Relaxed structures from a DFT study of interstitial H near the interface of pseudomorphic Si on Si0.75Ge0.25(001)

They can include metastable forms and reference structures, such as a clean host or a free molecule. Learned potentials proposed many of the starting structures, and made any amorphous part.

A periodic cell (Ge30HSi210, net moment 1 μB), relaxed in HSE06:
241
Lattice="12.287 0 0 0 12.287 0 0 0 32.6992" pbc="T T T"
Si 7.989 0.599 0.683
Si 11.673 1.868 0.684
Si 3.067 3.054 0.707
Si 6.742 4.323 0.685
Ge 10.439 5.523 0.705
Si 1.85 6.737 0.703
Si 5.521 7.992 0.704
Ge 9.208 9.218 0.707
Ge 0.639 10.396 0.682
Si 4.311 11.666 0.712
Si 6.164 6.159 2.045
Ge 0.018 0.019 2.067
Si 3.694 1.22 2.067
Ge 7.38 2.461 2.069
Si 11.07 3.663 2.085
Si 2.432 4.888 2.05
Si 9.848 7.376 2.104
Si 1.244 8.547 2.092
Si 4.903 9.822 2.076
Si 8.549 11.075 2.076
Si 1.881 0.612 3.443
Si 5.521 1.806 3.439
Si 0.603 4.314 3.43
Ge 4.293 5.532 3.428
Si 7.991 6.774 3.407
Si 3.069 9.207 3.441
Si 6.732 10.441 3.444
Si 9.252 3.057 3.451
Si 11.694 7.96 3.456
Ge 10.408 11.67 3.469
Ge 1.215 2.46 4.828
Ge 8.62 4.929 4.814
Si 0.013 6.128 4.83
Si 3.647 7.376 4.815
Si 7.363 8.585 4.761
Si 11.076 9.793 4.795
Si 2.484 11.063 4.783
Si 6.143 12.284 4.809
Si 9.818 1.252 4.854
Ge 4.923 3.639 4.866
Si 4.296 11.691 6.149
Si 7.979 0.623 6.171
Si 11.641 1.84 6.229
Si 3.047 3.05 6.247
Si 6.8 4.274 6.226
Si 10.486 5.511 6.211
Si 1.849 6.729 6.196
Ge 5.536 7.93 6.174
Ge 9.224 9.149 6.162
Ge 0.625 10.456 6.184
Si 3.63 1.18 7.547
Si 7.454 2.448 7.55
Si 1.222 8.569 7.537
Ge 4.925 9.858 7.55
Si 12.273 0.022 7.593
Si 11.075 3.685 7.591
Si 2.468 4.904 7.59
Si 6.143 6.079 7.593
Si 9.817 7.305 7.574
Ge 8.623 11.064 7.562
H 5.061 3.325 7.834
Si 5.452 2.079 8.773
Si 1.822 0.624 8.944
Si 0.627 4.31 8.949
Si 7.978 6.716 8.92
Ge 3.027 9.238 8.948
Si 6.764 10.471 8.935
Si 9.241 3.063 8.954
Si 4.304 5.493 8.963
Ge 11.663 7.988 8.951
Si 10.465 11.682 8.97
Ge 6.164 0.069 10.288
Si 9.834 1.226 10.311
Si 1.267 2.481 10.299
Si 8.563 4.894 10.294
Si 0.028 6.134 10.326
Ge 3.686 7.349 10.344
Ge 7.378 8.597 10.315
Si 11.053 9.855 10.349
Si 2.384 11.09 10.316
Si 4.898 3.715 10.397
Si 8.021 0.658 11.706
Ge 11.705 1.816 11.682
Si 3.055 3.088 11.719
Si 6.761 4.311 11.709
Ge 10.414 5.566 11.666
Si 1.824 6.742 11.726
Si 5.544 7.958 11.722
Si 9.219 9.256 11.707
Si 0.606 10.438 11.706
Ge 4.251 11.716 11.676
Si 1.246 8.607 13.05
Si 3.635 1.258 13.083
Si 7.394 2.486 13.059
Ge 11.057 3.699 13.101
Si 2.461 4.924 13.083
Si 6.152 6.138 13.088
Si 9.783 7.415 13.062
Ge 4.929 9.821 13.095
Si 8.6 11.086 13.066
Si 0.01 12.248 13.09
Si 1.839 0.578 14.441
Ge 5.525 1.856 14.442
Si 0.648 4.307 14.444
Si 4.302 5.539 14.442
Si 7.978 6.779 14.445
Ge 11.656 8.027 14.426
Si 10.442 11.673 14.427
Si 9.179 3.109 14.459
Si 3.046 9.203 14.459
Si 6.793 10.468 14.461
Ge 9.807 1.238 15.819
Ge 1.239 2.446 15.826
Si 4.916 3.726 15.827
Si 8.588 4.944 15.813
Ge 0.012 6.138 15.839
Si 3.692 7.375 15.807
Si 7.38 8.616 15.808
Si 11.04 9.872 15.827
Si 2.451 11.046 15.811
Si 6.139 12.273 15.83
Si 7.95 0.607 17.202
Si 11.663 1.851 17.214
Si 3.105 3.089 17.196
Si 6.758 4.323 17.174
Si 10.416 5.524 17.194
Si 1.881 6.774 17.2
Si 5.533 8.001 17.158
Si 9.211 9.225 17.175
Si 0.607 10.459 17.171
Si 4.29 11.667 17.167
Si 12.286 0.003 18.541
Si 3.695 1.23 18.528
Si 7.363 2.471 18.529
Si 11.046 3.693 18.548
Si 2.467 4.923 18.544
Si 6.142 6.162 18.525
Si 9.825 7.382 18.53
Si 1.23 8.617 18.529
Si 4.911 9.832 18.524
Si 8.591 11.057 18.54
Si 1.847 0.622 19.88
Si 5.529 1.848 19.886
Si 9.205 3.073 19.889
Si 0.613 4.31 19.884
Si 4.308 5.54 19.888
Si 7.983 6.769 19.882
Si 11.674 7.991 19.877
Si 3.071 9.226 19.882
Si 6.75 10.443 19.885
Si 10.439 11.673 19.885
Si 6.144 0.004 21.234
Si 9.825 1.229 21.235
Si 1.228 2.464 21.231
Si 4.915 3.692 21.235
Si 8.595 4.922 21.232
Si -0.001 6.151 21.233
Si 3.684 7.381 21.234
Si 7.367 8.605 21.238
Si 11.056 9.831 21.233
Si 2.46 11.067 21.234
Si 7.986 0.613 22.586
Si 11.671 1.846 22.581
Si 3.07 3.079 22.582
Si 6.757 4.303 22.586
Si 10.442 5.533 22.58
Si 1.842 6.764 22.584
Si 5.526 7.99 22.587
Si 9.214 9.217 22.585
Si 0.614 10.449 22.581
Si 4.301 11.679 22.585
Si 12.285 0.004 23.933
Si 3.684 1.235 23.933
Si 7.372 2.458 23.934
Si 11.057 3.689 23.932
Si 2.455 4.92 23.933
Si 6.141 6.145 23.935
Si 9.828 7.373 23.934
Si 1.227 8.607 23.933
Si 4.914 9.835 23.934
Si 8.601 11.059 23.937
Si 1.842 0.619 25.282
Si 5.528 1.844 25.282
Si 9.215 3.071 25.284
Si 0.613 4.304 25.283
Si 4.298 5.53 25.283
Si 7.987 6.756 25.284
Si 11.671 7.988 25.284
Si 3.071 9.22 25.282
Si 6.757 10.444 25.285
Si 10.444 11.675 25.286
Si 6.141 0 26.634
Si 9.829 1.23 26.638
Si 1.228 2.462 26.634
Si 4.914 3.686 26.632
Si 8.598 4.911 26.634
Si 12.285 6.145 26.635
Si 3.684 7.375 26.629
Si 7.374 8.599 26.633
Si 11.059 9.831 26.635
Si 2.457 11.063 26.632
Si 7.983 0.613 27.984
Si 11.675 1.846 27.987
Si 3.074 3.073 27.983
Si 6.754 4.295 27.985
Si 10.441 5.524 27.984
Si 1.844 6.76 27.981
Si 5.529 7.982 27.977
Si 9.215 9.216 27.985
Si 0.617 10.445 27.982
Si 4.299 11.673 27.985
Si 0.006 0.001 29.332
Si 3.687 1.231 29.337
Si 7.366 2.452 29.338
Si 11.057 3.686 29.343
Si 2.46 4.917 29.331
Si 6.134 6.139 29.331
Si 9.824 7.367 29.33
Si 1.233 8.603 29.332
Si 4.918 9.824 29.326
Si 8.6 11.059 29.337
Si 1.847 0.612 30.688
Si 5.525 1.841 30.697
Si 9.208 3.064 30.687
Si 0.623 4.301 30.684
Si 4.296 5.528 30.692
Si 7.974 6.756 30.676
Si 11.673 7.978 30.67
Si 3.084 9.206 30.681
Si 6.753 10.441 30.683
Si 10.449 11.679 30.677
Si 9.833 1.225 32.043
Si 1.233 2.457 32.037
Si 4.901 3.684 32.049
Si 8.571 4.909 32.02
Si 0.022 6.15 32.028
Si 7.342 8.589 32.027
Si 11.057 9.823 32
Si 2.501 11.058 32.022
Si 6.143 12.28 32.044
Si 3.685 7.368 32.051

A periodic cell (Ge30HSi210, charge -1), relaxed in HSE06:
241
Lattice="12.287 0 0 0 12.287 0 0 0 32.6992" pbc="T T T"
Si 7.987 0.611 0.683
Si 11.673 1.874 0.688
Si 3.064 3.064 0.713
Si 6.74 4.332 0.691
Ge 10.437 5.529 0.714
Si 1.844 6.749 0.709
Si 5.519 8.005 0.707
Ge 9.201 9.227 0.711
Ge 0.633 10.404 0.688
Si 4.308 11.676 0.716
Si 6.162 6.173 2.047
Ge 0.009 0.025 2.075
Si 3.691 1.229 2.073
Ge 7.377 2.47 2.076
Si 11.075 3.668 2.092
Si 2.425 4.899 2.053
Si 9.835 7.384 2.108
Si 1.242 8.56 2.101
Si 4.9 9.834 2.082
Si 8.547 11.09 2.077
Si 1.875 0.617 3.446
Si 5.515 1.822 3.448
Si 0.607 4.313 3.445
Ge 4.287 5.552 3.42
Si 7.986 6.774 3.421
Si 6.731 10.463 3.443
Si 9.256 3.061 3.454
Si 11.682 7.972 3.453
Si 3.067 9.223 3.454
Ge 10.399 11.68 3.483
Si 6.138 0.011 4.82
Ge 1.23 2.454 4.845
Ge 8.61 4.916 4.825
Si 12.285 6.141 4.822
Si 3.645 7.391 4.822
Si 7.366 8.607 4.754
Si 11.077 9.802 4.805
Si 2.49 11.083 4.799
Si 9.805 1.262 4.873
Ge 4.909 3.669 4.859
Si 7.955 0.657 6.196
Si 11.639 1.85 6.234
Si 6.766 4.303 6.234
Si 10.478 5.517 6.214
Si 1.817 6.768 6.184
Ge 5.537 7.988 6.168
Ge 9.22 9.166 6.171
Ge 0.626 10.474 6.193
Si 4.293 11.735 6.177
Si 3.056 3.094 6.264
Si 1.234 8.596 7.549
Si 12.282 0.04 7.603
Si 3.682 1.25 7.585
Si 7.357 2.471 7.585
Si 11.046 3.686 7.599
Si 2.379 4.933 7.552
Si 6.189 6.15 7.552
Si 9.826 7.318 7.58
Ge 4.914 9.888 7.569
Ge 8.613 11.08 7.574
H 4.816 3.886 7.752
Si 4.399 5.186 8.71
Si 1.85 0.63 8.941
Si 5.516 1.886 8.936
Si 9.2 3.054 8.944
Si 7.995 6.724 8.928
Si 0.593 4.314 8.955
Ge 11.676 7.991 8.951
Ge 3.052 9.183 8.984
Si 6.774 10.442 8.957
Si 10.471 11.685 8.974
Ge 3.744 7.173 10.235
Ge 6.174 0.027 10.304
Si 9.82 1.224 10.31
Si 1.27 2.481 10.295
Si 8.557 4.887 10.293
Si 0.033 6.139 10.339
Ge 7.374 8.576 10.331
Si 2.403 11.075 10.306
Si 4.925 3.64 10.392
Si 11.055 9.853 10.352
Si 8.022 0.629 11.718
Ge 11.703 1.813 11.673
Si 3.064 3.079 11.717
Si 6.758 4.298 11.713
Ge 10.411 5.564 11.663
Si 1.868 6.742 11.694
Si 5.506 7.922 11.695
Si 9.22 9.248 11.711
Si 0.619 10.433 11.698
Ge 4.263 11.679 11.689
Si 1.26 8.588 13.03
Si 3.638 1.239 13.074
Si 7.401 2.472 13.056
Ge 11.058 3.694 13.096
Si 2.463 4.921 13.071
Si 6.151 6.132 13.081
Si 9.784 7.409 13.065
Ge 4.926 9.785 13.09
Si 8.61 11.074 13.078
Si 0.013 12.241 13.082
Si 1.843 0.567 14.435
Ge 5.526 1.844 14.436
Si 0.654 4.3 14.435
Si 4.303 5.527 14.436
Si 7.976 6.769 14.442
Ge 11.667 8.02 14.415
Si 10.452 11.66 14.431
Si 9.183 3.098 14.457
Si 3.048 9.184 14.457
Si 6.79 10.45 14.457
Ge 9.813 1.229 15.818
Ge 1.242 2.437 15.818
Si 4.917 3.715 15.822
Si 8.59 4.935 15.81
Ge 0.016 6.129 15.832
Si 3.691 7.36 15.807
Si 7.381 8.605 15.808
Si 11.049 9.859 15.826
Si 2.453 11.033 15.805
Si 6.141 12.26 15.824
Si 7.951 0.598 17.197
Si 11.668 1.843 17.212
Si 3.106 3.08 17.192
Si 6.759 4.314 17.17
Si 10.419 5.516 17.189
Si 1.881 6.762 17.2
Si 5.533 7.991 17.156
Si 9.214 9.216 17.172
Si 0.612 10.45 17.171
Si 4.291 11.658 17.162
Si 3.696 1.221 18.524
Si 7.364 2.463 18.526
Si 11.049 3.687 18.545
Si 2.468 4.912 18.544
Si 6.144 6.153 18.523
Si 9.828 7.374 18.527
Si 1.233 8.607 18.528
Si 4.912 9.825 18.521
Si 8.594 11.049 18.536
Si 0.001 12.282 18.539
Si 1.848 0.616 19.879
Si 5.53 1.842 19.883
Si 9.206 3.068 19.886
Si 0.614 4.304 19.884
Si 4.309 5.533 19.886
Si 7.984 6.763 19.879
Si 11.675 7.985 19.876
Si 3.073 9.22 19.881
Si 6.751 10.438 19.882
Si 10.44 11.667 19.883
Si 9.826 1.224 21.233
Si 1.228 2.458 21.231
Si 4.916 3.686 21.234
Si 8.596 4.917 21.231
Si 0.001 6.146 21.233
Si 3.686 7.375 21.233
Si 7.368 8.6 21.236
Si 11.057 9.826 21.232
Si 2.461 11.062 21.233
Si 6.145 12.285 21.232
Si 7.986 0.61 22.585
Si 11.671 1.843 22.581
Si 3.07 3.075 22.582
Si 6.758 4.3 22.585
Si 10.442 5.53 22.58
Si 1.842 6.761 22.584
Si 5.527 7.987 22.586
Si 9.214 9.214 22.584
Si 0.614 10.446 22.58
Si 4.301 11.676 22.584
Si 12.285 0.002 23.933
Si 3.684 1.232 23.933
Si 7.372 2.455 23.934
Si 11.057 3.687 23.932
Si 2.455 4.917 23.933
Si 6.141 6.143 23.935
Si 9.828 7.371 23.934
Si 1.227 8.604 23.934
Si 4.914 9.832 23.934
Si 8.601 11.057 23.937
Si 1.841 0.619 25.283
Si 5.528 1.844 25.283
Si 9.214 3.071 25.284
Si 0.612 4.304 25.284
Si 4.298 5.53 25.284
Si 7.986 6.756 25.285
Si 11.671 7.989 25.284
Si 3.07 9.22 25.283
Si 6.757 10.444 25.286
Si 10.444 11.675 25.287
Si 6.14 0.001 26.635
Si 9.829 1.231 26.639
Si 1.228 2.462 26.636
Si 4.913 3.687 26.633
Si 8.597 4.912 26.636
Si 12.284 6.146 26.637
Si 3.684 7.375 26.631
Si 7.373 8.6 26.634
Si 11.058 9.832 26.637
Si 2.456 11.064 26.633
Si 7.981 0.616 27.986
Si 11.673 1.849 27.989
Si 3.072 3.076 27.986
Si 6.752 4.299 27.987
Si 10.439 5.527 27.985
Si 1.843 6.763 27.984
Si 5.527 7.985 27.98
Si 9.213 9.219 27.987
Si 0.616 10.448 27.984
Si 4.297 11.677 27.987
Si 0.005 0.004 29.334
Si 3.686 1.235 29.34
Si 7.364 2.456 29.34
Si 11.057 3.69 29.345
Si 2.458 4.921 29.335
Si 6.133 6.142 29.334
Si 9.821 7.37 29.332
Si 1.231 8.606 29.335
Si 4.915 9.828 29.328
Si 8.598 11.064 29.338
Si 1.845 0.617 30.69
Si 5.523 1.847 30.701
Si 9.207 3.072 30.689
Si 0.621 4.307 30.689
Si 4.294 5.534 30.697
Si 7.972 6.761 30.68
Si 11.668 7.983 30.672
Si 3.081 9.212 30.686
Si 6.75 10.449 30.683
Si 10.447 11.684 30.681
Si 6.141 -0.001 32.047
Si 9.833 1.234 32.045
Si 1.233 2.462 32.041
Si 8.57 4.915 32.025
Si 0.018 6.158 32.032
Si 7.338 8.599 32.028
Si 11.052 9.827 32.004
Si 2.496 11.064 32.028
Si 4.9 3.691 32.054
Si 3.682 7.375 32.057

A periodic cell (Ge30HSi210, net moment 1 μB), relaxed in HSE06:
241
Lattice="12.287 0 0 0 12.287 0 0 0 32.6992" pbc="T T T"
Si 7.984 0.613 0.681
Si 11.671 1.875 0.682
Si 3.064 3.065 0.707
Si 6.739 4.334 0.685
Ge 10.437 5.531 0.707
Si 1.845 6.752 0.705
Si 5.517 8.007 0.703
Ge 9.201 9.228 0.706
Ge 0.631 10.406 0.683
Si 4.308 11.681 0.713
Si 2.425 4.901 2.047
Si 6.162 6.174 2.041
Ge 0.006 0.027 2.069
Si 3.692 1.235 2.071
Ge 7.373 2.474 2.073
Si 11.072 3.67 2.084
Si 9.837 7.385 2.101
Si 1.242 8.564 2.097
Si 4.899 9.837 2.076
Si 8.546 11.091 2.071
Si 1.875 0.616 3.437
Si 9.255 3.059 3.447
Si 0.605 4.316 3.434
Ge 4.286 5.554 3.415
Si 7.986 6.779 3.412
Si 11.682 7.974 3.448
Si 3.067 9.23 3.449
Si 6.73 10.464 3.437
Si 5.513 1.829 3.451
Ge 10.395 11.683 3.478
Si 7.37 8.611 4.748
Si 6.139 0.016 4.814
Ge 1.212 2.451 4.829
Ge 8.618 4.922 4.811
Si 12.282 6.139 4.815
Si 3.643 7.395 4.81
Si 11.075 9.805 4.795
Si 2.49 11.088 4.797
Si 9.8 1.263 4.87
Ge 4.905 3.679 4.866
Si 7.948 0.665 6.194
Si 11.634 1.848 6.231
Si 3.027 3.094 6.247
Si 6.781 4.319 6.224
Si 10.479 5.519 6.209
Si 1.818 6.77 6.172
Ge 5.533 7.994 6.153
Ge 9.221 9.173 6.164
Ge 0.622 10.479 6.183
Si 4.295 11.752 6.17
Si 2.369 4.936 7.549
Si 6.194 6.165 7.55
Si 1.216 8.592 7.531
Si 12.281 0.038 7.599
Si 3.683 1.266 7.587
Si 7.353 2.483 7.588
Si 11.044 3.685 7.591
Si 9.824 7.321 7.569
Ge 4.928 9.9 7.551
Ge 8.617 11.088 7.568
H 4.768 4.029 7.854
Si 4.372 5.28 8.775
Si 1.85 0.629 8.936
Si 9.203 3.054 8.945
Si 8.003 6.721 8.929
Ge 11.67 7.99 8.949
Ge 3.044 9.21 8.935
Si 5.524 1.875 8.957
Si 0.59 4.302 8.957
Si 6.78 10.444 8.951
Si 10.472 11.685 8.973
Ge 6.182 0.016 10.313
Si 9.821 1.222 10.309
Si 1.266 2.47 10.298
Si 8.562 4.883 10.294
Si 0.016 6.128 10.329
Ge 3.703 7.295 10.322
Ge 7.395 8.58 10.32
Si 11.056 9.852 10.349
Si 2.403 11.076 10.312
Si 4.925 3.641 10.401
Si 8.028 0.627 11.721
Ge 11.7 1.808 11.677
Si 3.059 3.069 11.717
Si 6.766 4.293 11.715
Ge 10.408 5.557 11.671
Si 1.832 6.709 11.712
Si 5.558 7.917 11.712
Si 9.229 9.246 11.716
Si 0.617 10.429 11.696
Ge 4.266 11.675 11.689
Si 1.261 8.592 13.034
Si 3.643 1.234 13.078
Si 7.4 2.464 13.06
Ge 11.058 3.688 13.101
Si 2.466 4.901 13.085
Si 6.159 6.114 13.095
Si 9.786 7.404 13.067
Ge 4.92 9.784 13.094
Si 8.614 11.07 13.08
Si 0.014 12.237 13.084
Si 1.844 0.562 14.436
Ge 5.528 1.838 14.441
Si 0.651 4.29 14.444
Si 4.305 5.521 14.444
Ge 11.669 8.009 14.419
Si 10.455 11.655 14.433
Si 9.183 3.092 14.46
Si 7.983 6.763 14.451
Si 3.049 9.175 14.463
Si 6.796 10.44 14.458
Ge 9.814 1.223 15.82
Ge 1.244 2.429 15.824
Si 4.919 3.708 15.828
Si 8.593 4.928 15.815
Ge 0.019 6.123 15.839
Si 3.693 7.353 15.813
Si 7.383 8.599 15.813
Si 11.053 9.854 15.827
Si 2.455 11.029 15.807
Si 6.14 12.251 15.824
Si 7.952 0.59 17.197
Si 11.668 1.838 17.215
Si 3.107 3.074 17.196
Si 6.761 4.308 17.174
Si 10.42 5.511 17.194
Si 1.883 6.757 17.205
Si 5.535 7.986 17.161
Si 9.218 9.21 17.173
Si 0.615 10.444 17.173
Si 4.293 11.652 17.165
Si 3.698 1.216 18.527
Si 7.365 2.456 18.526
Si 11.051 3.682 18.548
Si 2.469 4.907 18.547
Si 6.145 6.148 18.526
Si 9.83 7.369 18.53
Si 1.235 8.603 18.531
Si 4.913 9.82 18.524
Si 8.596 11.043 18.537
Si 0.003 12.277 18.541
Si 1.849 0.612 19.881
Si 5.531 1.837 19.884
Si 9.207 3.062 19.887
Si 0.615 4.3 19.887
Si 4.31 5.529 19.889
Si 7.985 6.759 19.882
Si 11.676 7.982 19.878
Si 3.074 9.216 19.884
Si 6.753 10.433 19.884
Si 10.442 11.663 19.884
Si 9.827 1.22 21.235
Si 1.23 2.454 21.232
Si 4.918 3.682 21.235
Si 8.597 4.912 21.231
Si 0.002 6.143 21.234
Si 3.687 7.372 21.235
Si 7.369 8.596 21.238
Si 11.058 9.822 21.233
Si 2.462 11.058 21.235
Si 6.147 12.281 21.233
Si 7.987 0.607 22.586
Si 11.672 1.84 22.581
Si 3.071 3.072 22.583
Si 6.759 4.297 22.586
Si 10.443 5.526 22.58
Si 1.843 6.759 22.584
Si 5.527 7.984 22.587
Si 9.215 9.211 22.585
Si 0.615 10.443 22.581
Si 4.303 11.673 22.585
Si -0.001 -0.001 23.933
Si 3.686 1.23 23.933
Si 7.373 2.453 23.934
Si 11.058 3.684 23.932
Si 2.456 4.915 23.933
Si 6.142 6.14 23.935
Si 9.829 7.368 23.934
Si 1.228 8.602 23.934
Si 4.915 9.829 23.935
Si 8.602 11.054 23.937
Si 1.841 0.617 25.282
Si 5.528 1.842 25.282
Si 9.215 3.069 25.283
Si 0.613 4.302 25.283
Si 4.299 5.528 25.283
Si 7.987 6.755 25.284
Si 11.671 7.987 25.284
Si 3.071 9.218 25.283
Si 6.757 10.442 25.285
Si 10.444 11.673 25.287
Si 6.141 -0.001 26.633
Si 9.829 1.23 26.638
Si 1.228 2.461 26.634
Si 4.913 3.685 26.632
Si 8.598 4.91 26.634
Si 12.285 6.145 26.636
Si 3.684 7.374 26.63
Si 7.373 8.599 26.633
Si 11.058 9.83 26.635
Si 2.457 11.062 26.632
Si 7.981 0.616 27.984
Si 11.674 1.849 27.988
Si 3.072 3.076 27.984
Si 6.753 4.298 27.985
Si 10.44 5.526 27.983
Si 1.843 6.763 27.982
Si 5.528 7.985 27.978
Si 9.214 9.218 27.985
Si 0.615 10.447 27.982
Si 4.297 11.676 27.985
Si 0.004 0.004 29.333
Si 3.686 1.235 29.337
Si 7.364 2.456 29.337
Si 11.057 3.69 29.343
Si 2.459 4.921 29.332
Si 6.133 6.142 29.331
Si 9.822 7.37 29.329
Si 1.232 8.607 29.334
Si 4.915 9.828 29.326
Si 8.598 11.063 29.336
Si 1.845 0.618 30.687
Si 5.523 1.848 30.697
Si 9.207 3.072 30.685
Si 0.621 4.308 30.686
Si 4.294 5.535 30.693
Si 7.972 6.762 30.676
Si 11.669 7.984 30.669
Si 3.081 9.214 30.684
Si 6.75 10.45 30.681
Si 10.445 11.685 30.678
Si 6.14 0.001 32.042
Si 9.83 1.235 32.042
Si 1.232 2.463 32.037
Si 4.9 3.692 32.049
Si 8.57 4.915 32.02
Si 0.019 6.159 32.029
Si 7.337 8.599 32.024
Si 11.052 9.828 32
Si 2.497 11.067 32.026
Si 3.682 7.377 32.052
